Relaxed structures from a DFT study of interstitial H in amorphous InGaZnO4 of low density (5.53 g/cm³)

They can include metastable forms and reference structures, such as a clean host or a free molecule. Learned potentials proposed many of the starting structures, and made any amorphous part.

A periodic cell (Ga24HIn24O96Zn24, charge +1), relaxed in HSE06:
169
Lattice="13.1285 0 0 0 13.1285 0 0 0 13.1285" pbc="T T T"
O 7.688 0.154 0.117
Ga 11.542 0.304 0.052
O 2.83 2.289 0.149
O 1.707 11.795 0.059
Zn 6.215 3.548 0.158
O 1.365 7.587 0.27
Zn 1.487 0.712 0.368
Zn 0.023 10.758 0.351
O 11.232 11.56 0.415
In 5.643 9.923 0.524
Ga 6.011 0.403 0.734
In 10.066 6.587 0.67
O 0.476 4.106 0.786
O 6.166 7.995 0.761
O 3.551 9.627 0.916
Zn 9.837 10.107 0.858
O 2.831 5.338 0.976
O 5.184 11.89 0.973
O 12.875 1.014 1.102
Zn 9.512 2.767 1.151
O 10.578 4.545 1.224
O 5.863 5.19 1.184
O 7.957 10.622 1.213
O 10.563 8.47 1.32
Ga 2.118 8.703 1.575
In 3.231 11.607 1.591
Zn 1.117 6.017 1.832
Zn 3.863 1.908 1.933
Zn 12.999 2.61 2.013
O 0.546 9.737 2.005
O 2.592 0.396 2.097
Ga 4.275 5.097 2.143
O 5.659 1.18 2.346
O 8.702 6.303 2.339
Zn 12.145 8.437 2.312
H 8.592 5.343 2.376
In 6.591 7.01 2.553
O 12.805 6.679 2.848
O 9.978 2.413 2.957
O 3.845 3.526 2.953
O 2.308 7.588 2.994
O 4.715 6.428 3.331
In 7.716 10.82 3.276
Zn 10.936 4.088 3.372
O 12.822 3.629 3.513
O 7.216 8.815 3.499
O 2.978 10.85 3.517
Zn 1.749 0.213 3.812
O 5.838 11.589 3.815
Ga 6.013 0.353 3.934
Zn 1.115 10.303 3.98
O 7.818 0.32 4.232
O 11.034 8.093 4.222
Ga 8.841 1.929 4.322
Ga 3.559 7.501 4.309
O 7.653 3.271 4.357
In 9.332 6.833 4.442
O 7.24 6.339 4.534
O 9.316 10.983 4.527
O 1.845 1.917 4.578
Ga 12.715 7.273 4.587
Ga 4.406 10.721 4.655
O 0.808 12.048 4.766
O 10.447 5.184 4.877
O 4.637 8.894 4.92
O 4.649 1.003 4.97
In 3.7 3.003 4.966
Ga 0.602 3.176 5.021
O 0.581 8.772 5.007
Ga 7.031 4.649 5.277
Zn 10.252 9.522 5.304
In 6.673 8.486 5.49
Zn 9.077 12.537 5.62
O 9.824 1.172 5.739
O 2.014 4.208 5.664
O 5.256 4.328 5.724
O 13.024 6.163 6.017
O 3.062 6.851 6.003
O 8.757 8.177 5.99
O 12.463 3.148 6.343
O 4.307 11.53 6.299
Ga 1.636 5.759 6.488
Ga 4.157 0.337 6.634
O 6.895 10.38 6.57
Ga 0.997 12.345 6.583
In 11.353 4.928 6.784
Zn 0.263 9.384 6.767
O 11.394 9.806 6.828
O 7.856 5.026 6.903
O 2.357 0.343 7.109
In 11.323 1.59 7.076
O 3.989 2.423 7.132
O 12.436 12.926 7.074
O 6.238 7.606 7.355
O 1.388 10.766 7.42
Ga 5.21 3.788 7.47
O 9.271 11.869 7.622
In 8.252 6.918 7.718
In 4.321 7.039 7.709
Ga 5.651 11.329 7.656
O 10.058 3.407 7.798
O 10.464 6.636 7.786
Ga 8.256 10.279 7.812
Zn 11.28 11.585 7.752
Zn 2.324 2.09 7.927
O 5.447 0.058 7.951
O 6.652 3.023 8.293
Ga 8.313 3.84 8.308
O 1.637 5.75 8.354
O 4.564 5.145 8.533
In 11.067 8.597 8.509
O 0.1 8.53 8.62
Zn 2.848 10.289 8.6
O 3.019 8.261 8.725
O 8.894 8.807 8.716
O 12.005 4.86 9.009
O 1.031 2.576 9.067
Ga 1.455 7.419 9.142
O 4.691 10.613 9.107
O 7.155 11.014 9.125
O 11.464 1.294 9.169
Zn 5.843 1.553 9.26
Zn 8.367 12.595 9.316
O 8.65 5.503 9.402
O 11.525 10.586 9.445
Ga 10.582 5.924 9.639
In 10.848 3.108 9.85
In 0.773 4.453 9.857
Zn 5.999 9.485 10.025
Zn 0.231 10.092 9.957
O 8.751 2.822 10.166
O 1.897 10.887 10.245
O 4.336 2.514 10.264
O 6.965 0.424 10.362
In 0.069 1.235 10.371
O 10.739 7.601 10.379
In 4.387 4.612 10.534
Zn 5.536 12.098 10.475
O 6.799 7.928 10.671
O 0.95 6.915 10.842
In 8.81 8.185 10.958
O 9.333 12.524 11.034
O 12.657 3.17 11.208
O 10.447 4.75 11.205
In 11.008 11.22 11.321
O 1.831 0.794 11.399
O 2.316 4.532 11.354
In 8.351 4.593 11.398
O 4.249 6.539 11.401
Ga 2.355 12.114 11.441
O 6.257 4.699 11.547
O 4.079 12.805 11.492
O 12.352 12.864 11.578
In 8.479 1.372 11.723
Ga 3.808 1.534 11.733
O 6.197 10.602 11.742
O 12.729 9.583 11.895
O 9.396 9.915 11.956
Ga 13.015 7.779 12.142
Zn 2.559 6.654 12.151
In 6.124 6.697 12.295
In 7.984 11.47 12.319
O 8.494 6.559 12.384
In 11.9 4.389 12.727
O 11.952 6.499 12.848
O 10.327 1.609 12.865
O 5.328 1.835 12.892
O 8.101 3.153 12.979
Ga 2.103 3.939 13.093

A periodic cell (Ga24HIn24O96Zn24, charge -1), relaxed in r2SCAN:
169
Lattice="13.1285 0 0 0 13.1285 0 0 0 13.1285" pbc="T T T"
O 5.3 1.801 0.009
Ga 11.625 0.371 0.089
O 2.824 2.312 0.114
Zn 6.181 3.567 0.119
O 1.686 11.796 0.064
O 7.735 0.165 0.224
O 1.267 7.604 0.242
Zn 1.528 0.718 0.396
Zn 0.03 10.706 0.37
O 11.271 11.607 0.44
In 5.606 9.913 0.569
O 6.16 8.008 0.743
O 0.49 4.05 0.776
O 2.896 5.412 0.795
In 10.087 6.53 0.758
Zn 9.847 10.006 0.85
O 10.892 8.493 0.944
O 3.5 9.603 0.886
Ga 6.111 0.397 0.995
O 12.945 1.113 1.13
O 5.871 5.24 1.083
Zn 9.356 2.829 1.23
O 5.276 11.868 1.159
O 10.534 4.49 1.301
Zn 0.482 6.003 1.307
O 8.072 10.622 1.259
Ga 2.076 8.627 1.587
In 3.234 11.584 1.598
Zn 3.997 1.939 1.847
O 2.735 0.415 2.027
Ga 4.261 5.227 2.036
O 0.567 9.778 2.049
Zn 0.283 2.57 2.264
O 8.837 6.731 2.372
Zn 12.114 8.552 2.364
In 6.759 7.062 2.5
O 5.758 1.216 2.603
O 3.915 3.606 2.844
O 12.771 6.759 2.802
O 9.651 2.582 3.066
O 2.291 7.714 3.126
O 4.778 6.526 3.237
In 7.719 10.98 3.305
Zn 10.789 4.169 3.355
O 12.653 3.82 3.475
O 7.075 8.965 3.517
O 3.041 10.808 3.527
Zn 2.157 0.276 3.93
O 1.539 2.153 3.922
O 7.96 0.125 4.022
Zn 1.176 10.336 3.98
O 5.831 11.626 4.003
Ga 5.989 0.367 4.248
O 11.152 8.181 4.229
Ga 3.63 7.532 4.301
Ga 8.792 1.759 4.407
In 9.398 6.903 4.35
O 7.264 6.344 4.489
Ga 12.865 7.318 4.535
O 9.326 10.886 4.608
Ga 4.394 10.72 4.741
O 0.955 12.131 4.705
O 3.946 0.833 4.768
In 3.627 2.981 4.802
Ga 0.461 3.275 4.921
O 10.365 5.198 4.96
O 0.659 8.821 5.069
O 4.609 8.896 5.12
Ga 6.988 4.764 5.282
O 7.898 3.11 5.364
Zn 10.295 9.482 5.4
In 6.721 8.579 5.521
O 5.244 4.269 5.597
H 6.211 0.897 5.721
Zn 9.11 12.41 5.681
O 9.777 1.055 5.831
O 1.969 3.946 5.876
O 13.125 6.082 5.897
O 3.153 6.678 5.947
O 8.795 8.149 6.003
O 12.451 3.147 6.335
O 4.225 11.551 6.386
Ga 1.702 5.674 6.487
Ga 0.981 12.359 6.527
Ga 4.029 0.39 6.646
O 6.913 10.448 6.674
In 11.387 4.982 6.786
Zn 0.293 9.42 6.807
O 11.437 9.83 6.889
O 2.188 0.511 7.023
O 3.971 2.398 7.01
O 7.707 5.116 6.994
O 12.389 12.873 6.967
In 11.357 1.555 7.05
Ga 8.259 3.352 7.249
Ga 5.223 3.712 7.37
O 6.296 7.657 7.386
O 1.397 10.829 7.45
Zn 2.127 2.382 7.574
O 10.025 3.344 7.68
In 4.381 7.03 7.675
Ga 5.606 11.382 7.711
O 9.284 11.897 7.732
O 10.566 6.695 7.849
In 8.317 6.942 7.791
Zn 11.28 11.609 7.814
Ga 8.247 10.323 7.954
O 5.258 0.073 8.063
O 6.685 2.827 8.062
O 1.627 5.73 8.34
O 4.589 5.072 8.448
O 0.164 8.568 8.644
In 11.135 8.648 8.604
Zn 2.867 10.289 8.576
O 3.03 8.244 8.665
O 8.979 8.862 8.802
O 1.052 2.63 9.013
O 11.956 4.797 8.967
O 11.475 1.268 9.127
O 4.688 10.587 9.149
Ga 1.482 7.398 9.152
O 7.144 11.078 9.241
Zn 5.87 1.549 9.279
Zn 8.397 12.645 9.414
O 11.582 10.637 9.488
Ga 10.688 5.977 9.738
O 8.772 6.114 9.719
In 10.754 3.075 9.79
In 0.722 4.47 9.896
Zn 0.285 10.117 10.013
Zn 5.966 9.496 10.102
In 0.127 1.235 10.306
O 8.755 2.757 10.265
O 1.97 10.866 10.264
O 6.971 0.448 10.43
O 4.461 2.498 10.357
In 4.346 4.617 10.487
Zn 5.562 12.128 10.537
O 11.07 7.623 10.569
O 6.754 7.963 10.748
O 0.865 6.836 10.809
In 8.819 8.044 10.983
O 9.362 12.559 11.133
O 12.634 3.105 11.162
O 10.467 4.714 11.211
O 2.314 4.487 11.291
In 8.335 4.612 11.295
O 4.188 6.567 11.333
O 1.875 0.786 11.364
In 11.037 11.218 11.392
O 6.234 4.686 11.481
Ga 2.381 12.112 11.466
O 4.118 12.783 11.614
O 12.353 12.929 11.575
In 8.513 1.392 11.821
Ga 3.848 1.518 11.794
O 6.174 10.641 11.808
O 12.725 9.585 11.874
O 9.381 9.877 11.917
Ga 12.688 7.705 11.956
Zn 2.525 6.7 12.189
In 6.072 6.666 12.31
In 7.998 11.457 12.379
O 8.493 6.509 12.47
In 11.761 4.012 12.809
O 10.432 1.765 12.967
O 8.061 3.187 12.99
O 12.068 6.258 12.954
Ga 2.127 3.97 13.06

A periodic cell (Ga24HIn24O96Zn24, charge -1), relaxed in HSE06:
169
Lattice="13.1285 0 0 0 13.1285 0 0 0 13.1285" pbc="T T T"
O 5.266 1.804 0.013
Ga 11.597 0.347 0.105
O 2.794 2.303 0.089
Zn 6.192 3.563 0.121
O 1.686 11.81 0.051
O 7.674 0.143 0.176
O 1.27 7.585 0.256
Zn 1.509 0.717 0.396
Zn 0.043 10.701 0.356
O 11.282 11.584 0.436
In 5.503 9.888 0.482
O 0.483 4.063 0.758
O 2.897 5.384 0.796
In 10.053 6.535 0.77
O 6.141 8.024 0.754
O 3.446 9.612 0.848
Zn 9.903 10.038 0.858
Ga 6.067 0.367 0.959
O 10.854 8.469 0.992
O 12.919 1.105 1.121
O 5.867 5.243 1.077
O 5.23 11.837 1.106
Zn 9.376 2.821 1.211
O 10.529 4.496 1.26
Zn 0.491 5.999 1.331
O 8.141 10.657 1.283
Ga 2.058 8.622 1.591
In 3.208 11.588 1.592
Zn 3.987 1.925 1.859
O 2.719 0.409 2.022
Ga 4.263 5.207 2.033
O 0.567 9.784 2.043
Zn 0.236 2.564 2.265
O 8.807 6.676 2.384
Zn 12.122 8.546 2.362
In 6.747 7.061 2.508
O 5.759 1.169 2.577
O 3.936 3.59 2.848
O 12.807 6.78 2.823
O 9.612 2.633 3.067
O 2.321 7.753 3.137
O 4.775 6.511 3.229
In 7.759 10.915 3.304
Zn 10.767 4.189 3.357
O 12.623 3.841 3.456
O 7.144 8.919 3.549
O 3.062 10.81 3.508
Zn 2.129 0.308 3.932
O 1.47 2.149 3.9
O 5.885 11.612 3.945
Zn 1.198 10.34 3.989
O 7.993 0.169 4.078
Ga 6.054 0.348 4.209
O 11.122 8.166 4.225
Ga 3.652 7.53 4.303
Ga 8.837 1.793 4.44
In 9.368 6.906 4.352
O 7.25 6.327 4.496
Ga 12.831 7.33 4.554
O 9.354 10.9 4.598
Ga 4.44 10.717 4.69
O 0.99 12.128 4.744
O 3.904 0.893 4.761
In 3.607 3.013 4.813
Ga 0.459 3.324 4.895
O 10.36 5.225 4.97
O 0.614 8.843 5.059
O 4.655 8.901 5.069
Ga 6.99 4.756 5.3
O 7.905 3.107 5.404
Zn 10.298 9.477 5.398
In 6.729 8.564 5.541
O 5.249 4.259 5.61
H 6.142 0.861 5.704
O 1.983 4.086 5.679
Zn 9.145 12.437 5.664
O 9.887 1.065 5.799
O 13.105 6.135 5.936
O 3.16 6.739 5.974
O 8.792 8.136 6.014
O 12.462 3.189 6.323
O 4.293 11.557 6.321
Ga 1.702 5.71 6.464
Ga 4.089 0.373 6.584
Ga 1.028 12.337 6.564
O 6.932 10.431 6.669
In 11.386 4.998 6.785
Zn 0.284 9.413 6.815
O 11.427 9.83 6.903
O 3.962 2.422 7.034
O 7.704 5.133 7.005
O 12.454 12.889 7.035
O 2.287 0.414 7.114
In 11.425 1.575 7.052
Ga 8.261 3.38 7.277
Ga 5.217 3.734 7.383
O 6.288 7.654 7.399
O 1.426 10.787 7.45
O 10.027 3.361 7.684
In 4.382 7.034 7.697
Ga 5.622 11.377 7.686
O 9.295 11.9 7.72
In 8.317 6.949 7.801
Zn 11.295 11.615 7.816
Zn 2.297 2.175 7.874
O 10.56 6.697 7.862
Ga 8.267 10.329 7.941
O 5.298 0.073 8.02
O 6.681 2.86 8.077
O 1.615 5.719 8.323
O 4.587 5.088 8.468
In 11.13 8.65 8.608
Zn 2.871 10.258 8.614
O 3.032 8.213 8.705
O 0.155 8.553 8.651
O 8.981 8.867 8.799
O 1.004 2.601 9.035
O 11.954 4.807 8.974
O 11.464 1.3 9.125
Ga 1.469 7.378 9.148
O 4.704 10.585 9.117
O 7.153 11.072 9.219
Zn 5.869 1.553 9.26
Zn 8.393 12.634 9.415
O 11.582 10.634 9.497
Ga 10.677 5.986 9.731
O 8.762 6.124 9.724
In 10.739 3.095 9.777
In 0.718 4.457 9.874
Zn 0.279 10.098 10.025
Zn 6 9.508 10.081
O 4.428 2.507 10.339
O 8.763 2.756 10.284
O 1.964 10.85 10.282
O 6.966 0.457 10.406
In 0.066 1.241 10.353
In 4.354 4.628 10.5
Zn 5.568 12.138 10.526
O 11.063 7.625 10.563
O 0.864 6.837 10.812
O 6.76 7.979 10.784
In 8.819 8.037 10.989
O 9.335 12.527 11.138
O 12.609 3.127 11.17
O 10.454 4.726 11.194
O 1.84 0.779 11.334
O 2.305 4.486 11.274
In 8.332 4.605 11.299
O 4.202 6.553 11.368
In 11.014 11.212 11.384
Ga 2.368 12.124 11.45
O 6.239 4.692 11.48
O 4.099 12.803 11.569
O 12.312 12.92 11.582
In 8.503 1.373 11.818
Ga 3.835 1.528 11.786
O 6.176 10.65 11.793
Ga 12.685 7.697 11.942
O 12.718 9.569 11.88
O 9.382 9.865 11.92
Zn 2.523 6.691 12.195
In 6.084 6.664 12.326
In 7.999 11.425 12.41
O 8.49 6.506 12.468
In 11.778 4.107 12.783
O 10.362 1.677 12.99
O 8.056 3.174 12.975
Ga 2.115 3.966 13.045
O 12.047 6.287 12.959

A periodic cell (Ga24HIn24O96Zn24, charge -1), relaxed in r2SCAN:
169
Lattice="13.1285 0 0 0 13.1285 0 0 0 13.1285" pbc="T T T"
O 7.639 0.049 0.079
O 2.776 2.272 0.09
Zn 6.233 3.519 0.065
Ga 11.567 0.189 0.273
Zn 1.511 0.68 0.322
O 1.268 7.548 0.257
Zn 0.103 10.631 0.33
O 10.221 1.364 0.367
In 5.551 9.855 0.456
O 11.321 11.428 0.496
Ga 6.006 0.33 0.753
O 0.447 4.069 0.758
O 2.889 5.359 0.818
In 10.024 6.478 0.817
O 6.13 7.98 0.843
O 3.479 9.561 0.839
Zn 9.883 9.991 0.874
O 5.174 11.823 1.007
O 5.89 5.175 1.102
O 10.799 8.41 1.061
O 12.976 0.932 1.218
O 8.06 10.552 1.219
Zn 9.31 2.832 1.292
O 10.588 4.418 1.265
Zn 0.478 6.015 1.327
Ga 2.104 8.562 1.569
In 3.192 11.537 1.571
Zn 3.963 1.9 1.801
O 2.689 0.383 2.034
Zn 12.981 2.596 2.011
Ga 4.262 5.145 2.038
O 0.603 9.73 2.013
O 5.772 1.154 2.373
O 8.787 6.446 2.448
Zn 12.143 8.532 2.354
In 6.745 6.907 2.559
O 3.951 3.519 2.82
O 12.735 6.707 2.835
O 9.373 2.849 3.179
O 2.331 7.756 3.153
O 4.768 6.433 3.263
In 7.765 10.735 3.261
Zn 10.751 4.221 3.394
O 12.579 3.561 3.502
O 3.058 10.841 3.523
O 7.314 8.757 3.579
Zn 1.753 0.238 3.713
O 5.925 11.573 3.822
Ga 6.021 0.325 3.98
Zn 1.224 10.227 3.954
O 11.078 8.241 4.186
Ga 3.669 7.507 4.313
O 1.798 1.995 4.37
In 9.345 6.957 4.381
O 7.754 0.441 4.535
O 9.344 11.008 4.53
Ga 12.719 7.293 4.567
O 0.849 12.027 4.64
Ga 8.806 1.992 4.659
O 7.247 6.341 4.657
Ga 4.473 10.724 4.658
In 3.676 3.031 4.827
O 4.631 1.027 4.949
Ga 0.599 3.283 4.882
O 10.514 5.349 4.943
O 0.573 8.789 5.016
O 4.725 8.91 4.977
O 2.034 4.371 5.357
Zn 10.291 9.581 5.366
Ga 7.017 4.779 5.53
O 10.083 1.043 5.621
In 6.746 8.539 5.578
O 7.955 3.209 5.715
O 5.221 4.352 5.665
Zn 9.101 12.515 5.67
O 13.072 6.229 6.024
O 3.161 6.878 6.027
O 8.833 8.22 6.062
O 4.377 11.594 6.267
O 12.69 3.222 6.387
Ga 1.702 5.791 6.425
Ga 1.049 12.268 6.46
Ga 4.154 0.399 6.64
O 6.991 10.476 6.625
In 11.434 4.984 6.804
Zn 0.265 9.364 6.769
O 11.431 9.884 6.871
O 2.329 0.339 6.975
In 11.512 1.613 6.976
O 3.777 2.48 7.001
O 12.544 12.896 7.019
O 7.642 5.217 7.254
O 1.5 10.707 7.295
Ga 5.062 3.751 7.409
O 10.138 3.358 7.529
O 6.287 7.782 7.498
Ga 8.227 3.504 7.745
Ga 5.66 11.371 7.671
O 9.331 11.963 7.691
Zn 2.106 2.062 7.76
In 4.392 7.081 7.751
In 8.336 7.054 7.85
Zn 11.336 11.677 7.8
O 10.568 6.722 7.882
Ga 8.284 10.398 7.943
O 6.484 2.806 7.986
O 5.324 0.071 8.066
O 1.609 5.686 8.294
O 4.527 5.134 8.5
Zn 2.877 10.213 8.524
O 0.155 8.554 8.622
In 11.127 8.686 8.585
O 3.004 8.202 8.778
O 8.991 8.966 8.848
O 11.465 1.251 9.047
O 11.963 4.803 8.993
O 4.711 10.461 8.989
O 0.988 2.519 9.068
Ga 1.438 7.339 9.13
O 7.13 11.19 9.194
Zn 5.882 1.611 9.316
Zn 8.478 12.715 9.364
O 11.63 10.663 9.467
O 8.531 3.29 9.618
In 10.651 3.064 9.679
Ga 10.698 6.003 9.73
O 8.786 6.278 9.78
In 0.728 4.408 9.855
Zn 5.907 9.443 10.047
Zn 0.314 10.084 9.98
O 1.981 10.877 10.177
O 4.37 2.531 10.279
O 7.122 0.588 10.38
In 13.114 1.202 10.386
In 4.322 4.646 10.515
Zn 5.718 12.207 10.479
O 11.111 7.64 10.566
O 0.844 6.806 10.802
O 6.726 8.004 10.853
In 8.802 8.037 11.037
H 10.161 1.927 11.106
O 9.369 12.403 11.092
O 12.665 3.118 11.205
In 8.279 4.664 11.201
O 10.409 4.712 11.157
O 1.835 0.748 11.34
O 2.291 4.49 11.3
O 4.186 6.58 11.391
In 11.067 11.152 11.393
Ga 2.433 12.099 11.383
O 4.156 12.818 11.425
O 6.199 4.691 11.498
Ga 3.783 1.535 11.703
O 6.148 10.635 11.725
O 12.274 12.916 11.692
O 12.754 9.558 11.844
In 8.674 1.298 11.875
Ga 12.638 7.681 11.871
O 9.436 9.801 11.958
Zn 2.493 6.677 12.169
In 8.008 11.34 12.324
In 6.06 6.651 12.385
O 8.45 6.485 12.515
In 11.762 4.184 12.694
O 8.127 3.152 12.853
O 5.259 1.807 12.987
O 12.027 6.306 12.96
Ga 2.1 3.948 13.064
O 1.731 11.765 13.119

A periodic cell (Ga24HIn24O96Zn24, charge -1), relaxed in HSE06:
169
Lattice="13.1285 0 0 0 13.1285 0 0 0 13.1285" pbc="T T T"
O 7.579 0.034 0.036
O 2.752 2.276 0.074
Zn 6.248 3.521 0.061
Ga 11.562 0.191 0.255
Zn 1.505 0.676 0.32
O 1.287 7.526 0.274
Zn 0.123 10.625 0.318
O 10.169 1.298 0.383
In 5.46 9.832 0.392
O 11.359 11.431 0.473
O 0.447 4.094 0.73
Ga 5.976 0.31 0.76
O 2.923 5.334 0.809
In 10.009 6.478 0.823
O 6.131 8.005 0.831
O 3.434 9.572 0.815
Zn 9.956 10.001 0.885
O 5.158 11.792 1.003
O 5.905 5.184 1.104
O 10.803 8.386 1.087
O 12.958 0.963 1.182
O 10.6 4.419 1.239
Zn 9.334 2.823 1.281
Zn 0.454 6.024 1.32
O 8.174 10.606 1.265
Ga 2.091 8.557 1.577
In 3.183 11.544 1.577
Zn 3.96 1.903 1.799
O 2.68 0.381 2.033
Zn 12.982 2.63 1.972
Ga 4.282 5.134 2.037
O 0.6 9.727 2.009
O 5.761 1.12 2.38
O 8.776 6.475 2.446
Zn 12.149 8.517 2.371
In 6.74 6.933 2.558
O 3.97 3.515 2.834
O 12.773 6.713 2.86
O 9.378 2.845 3.175
O 4.764 6.447 3.244
O 2.351 7.83 3.185
In 7.771 10.722 3.267
Zn 10.764 4.192 3.414
O 12.59 3.539 3.501
O 3.076 10.852 3.518
O 7.278 8.766 3.588
Zn 1.762 0.239 3.729
O 5.947 11.574 3.831
Ga 6.028 0.323 3.992
Zn 1.244 10.211 3.957
O 11.066 8.21 4.197
Ga 3.685 7.509 4.322
O 1.812 1.994 4.388
In 9.338 6.926 4.386
O 7.752 0.46 4.549
O 9.331 10.998 4.546
O 7.245 6.328 4.635
Ga 12.711 7.292 4.588
Ga 8.808 1.999 4.66
Ga 4.49 10.722 4.651
O 0.868 12.017 4.652
In 3.68 3.029 4.834
Ga 0.604 3.275 4.883
O 10.52 5.341 4.947
O 4.644 1.036 4.96
O 0.542 8.798 5.028
O 4.731 8.912 4.99
O 2.033 4.363 5.361
Zn 10.282 9.56 5.365
Ga 7.01 4.782 5.525
O 10.086 1.052 5.621
In 6.747 8.539 5.586
O 7.957 3.22 5.707
O 5.22 4.35 5.667
Zn 9.103 12.523 5.662
O 13.073 6.216 6.027
O 3.167 6.863 6.027
O 8.821 8.192 6.051
O 4.39 11.6 6.252
O 12.681 3.213 6.375
Ga 1.703 5.783 6.423
Ga 1.042 12.269 6.469
Ga 4.156 0.391 6.634
O 6.985 10.461 6.643
In 11.436 4.978 6.806
Zn 0.25 9.379 6.78
O 11.409 9.874 6.883
O 2.334 0.333 6.97
In 11.511 1.615 6.972
O 3.78 2.487 7.005
O 12.532 12.897 7.016
O 7.657 5.228 7.235
O 1.479 10.718 7.323
Ga 5.057 3.76 7.41
O 10.14 3.362 7.52
O 6.282 7.751 7.481
Ga 8.23 3.521 7.729
In 4.388 7.081 7.749
Ga 5.645 11.363 7.673
O 9.322 11.963 7.702
Zn 2.117 2.042 7.77
In 8.334 7.055 7.848
Zn 11.329 11.667 7.8
O 10.566 6.72 7.882
O 6.486 2.83 7.982
Ga 8.276 10.406 7.952
O 5.315 0.064 8.065
O 1.591 5.678 8.29
O 4.524 5.141 8.505
Zn 2.867 10.191 8.541
O 0.14 8.547 8.627
In 11.116 8.684 8.588
O 2.986 8.174 8.765
O 8.985 8.966 8.836
O 4.715 10.401 8.944
O 11.484 1.289 9.04
O 11.961 4.803 8.992
O 1.012 2.514 9.086
Ga 1.419 7.327 9.121
O 7.117 11.188 9.201
Zn 5.877 1.62 9.294
Zn 8.478 12.701 9.385
O 11.624 10.658 9.476
O 8.538 3.328 9.598
In 10.637 3.07 9.667
Ga 10.687 6.003 9.715
In 0.728 4.395 9.84
O 8.78 6.294 9.779
Zn 5.942 9.47 10.046
Zn 0.311 10.079 9.982
O 1.985 10.863 10.198
O 4.386 2.549 10.305
O 7.131 0.615 10.364
In 13.109 1.225 10.396
In 4.333 4.66 10.518
Zn 5.765 12.249 10.534
O 11.105 7.635 10.552
O 0.844 6.821 10.803
O 6.737 8.027 10.887
In 8.804 8.034 11.044
H 10.133 1.909 11.085
O 10.404 4.711 11.137
O 9.348 12.377 11.119
O 12.666 3.135 11.207
In 8.281 4.664 11.194
O 1.827 0.741 11.326
O 2.291 4.507 11.285
O 4.204 6.575 11.408
In 11.059 11.156 11.387
Ga 2.436 12.106 11.376
O 4.154 12.833 11.42
O 6.21 4.705 11.5
Ga 3.778 1.544 11.709
O 6.165 10.649 11.739
O 12.249 12.933 11.667
Ga 12.622 7.682 11.844
O 12.752 9.549 11.842
In 8.665 1.279 11.888
O 9.449 9.788 11.965
Zn 2.495 6.671 12.161
In 6.073 6.653 12.39
In 8.026 11.308 12.386
O 8.465 6.479 12.509
In 11.767 4.23 12.664
O 8.132 3.143 12.838
O 12.013 6.326 12.949
O 5.229 1.811 13.026
Ga 2.103 3.957 13.048
O 1.743 11.774 13.114
